Relaxed structures: Na(110) on BeAl2O4(100) (olivine structure)

The metal film is strained to fit the substrate, and the learned potential PET-MAD placed it. DFT then relaxed the substrate's upper half and the film's two nearest planes, with the rest of the film rigid.

The strained film alone (24 Na atoms), relaxed in r2SCAN+rVV10:
24
Lattice="-5.464 4.4155 0 -5.464 -8.831 0 0 0 29.8774" pbc="T T F"
Na -4.787 -6.935 15.345
Na -3.045 -3.804 15.327
Na -3.49 2.485 15.323
Na -6.756 -3.667 15.388
Na -1.512 -0.767 15.356
Na -5.204 -0.647 15.427
Na -7.79 -1.535 18.323
Na -6.035 1.457 18.297
Na -5.988 -5.298 18.393
Na -9.645 -4.463 18.366
Na -4.199 -2.328 18.379
Na -2.444 0.68 18.386
Na -5.088 -7.072 21.365
Na -3.267 -4.128 21.365
Na -6.91 -3.392 21.365
Na -1.446 -1.184 21.365
Na -5.088 -0.448 21.365
Na -3.267 2.495 21.365
Na -5.999 -5.232 24.341
Na -9.642 -4.496 24.341
Na -4.178 -2.288 24.341
Na -7.82 -1.552 24.341
Na -2.356 0.656 24.341
Na -5.999 1.391 24.341

The substrate's slab alone (24 Al, 12 Be and 48 O atoms), relaxed in r2SCAN+rVV10:
84
Lattice="-5.464 4.4155 0 -5.464 -8.831 0 0 0 29.8774" pbc="T T F"
O -8.115 -5.5 5.5
O -5.548 -5.501 5.5
Al -9.563 -4.686 5.519
Al -4.099 -4.686 5.519
O -8.115 -1.085 5.5
O -5.548 -1.085 5.5
O -2.651 -1.085 5.5
Al -4.099 -0.271 5.519
O -5.548 3.33 5.5
Be -6.831 -4.747 6.069
Be -6.831 -0.331 6.069
Be -1.367 -0.331 6.069
O -6.831 -7.661 6.333
O -6.831 -3.246 6.333
O -6.831 1.17 6.333
O -9.563 -3.266 6.449
O -4.099 -3.266 6.449
O -4.099 1.15 6.449
Al -8.128 -6.652 7.04
Al -5.534 -6.652 7.04
Al -8.128 -2.237 7.04
Al -5.534 -2.237 7.04
Al -2.664 -2.237 7.04
Al -5.534 2.179 7.04
O -6.831 -5.509 7.7
O -6.831 -1.093 7.7
O -1.367 -1.093 7.7
O -4.099 -5.653 7.851
O -4.099 -1.238 7.851
O -4.099 3.178 7.851
Be -9.563 -4.114 8.078
Be -4.099 -4.114 8.078
Be -4.099 0.302 8.078
O -5.369 -7.742 8.639
O -8.293 -3.327 8.639
O -5.369 -3.327 8.639
O -2.829 -3.327 8.639
O -5.369 1.089 8.639
O -2.829 1.089 8.639
Al -6.83 -4.392 9.202
Al -6.83 0.024 9.202
Al -1.366 0.024 9.202
Al -4.099 -6.605 9.655
Al -4.099 -2.189 9.655
Al -4.099 2.226 9.655
O -8.101 -5.536 10.2
O -5.561 -5.537 10.2
O -8.101 -1.121 10.2
O -5.561 -1.121 10.2
O -2.637 -1.121 10.2
O -5.561 3.295 10.2
Be -6.831 -6.324 10.757
Be -6.831 -1.909 10.757
Be -1.367 -1.909 10.757
O -6.831 -3.447 10.988
O -6.831 0.968 10.988
O -1.367 0.968 10.988
O -9.563 -3.306 11.142
O -4.099 -3.306 11.142
O -4.099 1.109 11.142
Al -10.861 -4.448 11.8
Al -8.264 -4.448 11.8
Al -5.397 -4.448 11.8
Al -2.8 -4.448 11.8
Al -5.397 -0.033 11.8
Al -2.8 -0.033 11.8
O -6.831 -5.476 12.392
O -6.831 -1.06 12.392
O -1.367 -1.06 12.392
O -9.563 -5.458 12.505
O -4.099 -5.458 12.505
O -4.099 -1.042 12.505
Be -9.563 -2.543 12.776
Be -4.099 -2.543 12.776
Be -4.099 1.873 12.776
O -5.383 -7.712 13.341
Al -6.831 -6.898 13.319
O -8.279 -3.296 13.341
O -5.383 -3.296 13.341
O -2.815 -3.296 13.341
Al -6.831 -2.482 13.319
O -5.383 1.119 13.341
O -2.815 1.119 13.341
Al -6.831 1.933 13.319

The strained film alone (24 Na atoms), relaxed in r2SCAN+rVV10:
24
Lattice="-5.464 4.4155 0 -5.464 -8.831 0 0 0 29.8774" pbc="T T F"
Na -4.878 -7.045 15.47
Na -8.52 -6.309 15.47
Na -3.056 -4.102 15.47
Na -6.699 -3.366 15.47
Na -1.235 -1.158 15.47
Na -4.878 -0.422 15.47
Na -5.788 -5.205 18.447
Na -9.431 -4.47 18.447
Na -3.967 -2.262 18.447
Na -7.61 -1.526 18.447
Na -2.146 0.682 18.447
Na -5.788 1.418 18.447
Na -4.878 -7.045 21.423
Na -8.52 -6.309 21.423
Na -3.056 -4.102 21.423
Na -6.699 -3.366 21.423
Na -1.235 -1.158 21.423
Na -4.878 -0.422 21.423
Na -5.788 -5.205 24.4
Na -9.431 -4.47 24.4
Na -3.967 -2.262 24.4
Na -7.61 -1.526 24.4
Na -2.146 0.682 24.4
Na -5.788 1.418 24.4
